Relaxed crystal structures

Zr16Ge16H (Pmm2), no spin, relaxed in r2SCAN:
{"group": "Pmm2", "cell": {"a": 7.693, "b": 7.737, "c": 10.142}, "sites": [["Zr", "1a", 0, 0, 0.1454], ["Zr", "1b", 0, 0.5, 0.1425], ["Zr", "1c", 0.5, 0, 0.1405], ["Zr", "1d", 0.5, 0.5, 0.1399], ["Zr", "2g", 0, 0.2455, 0.8594], ["Zr", "2h", 0.5, 0.2562, 0.8563], ["Zr", "2e", 0.2498, 0, 0.6408], ["Zr", "2f", 0.2503, 0.5, 0.6413], ["Zr", "4i", 0.2494, 0.2497, 0.3579], ["Ge", "1a", 0, 0, 0.414], ["Ge", "1b", 0, 0.5, 0.4117], ["Ge", "1c", 0.5, 0, 0.4101], ["Ge", "1d", 0.5, 0.5, 0.4098], ["Ge", "2g", 0, 0.2503, 0.5891], ["Ge", "2h", 0.5, 0.2498, 0.5874], ["Ge", "2e", 0.2676, 0, 0.9061], ["Ge", "2f", 0.2465, 0.5, 0.9113], ["Ge", "4i", 0.2495, 0.2501, 0.0879], ["H", "1a", 0, 0, 0.9493]]}
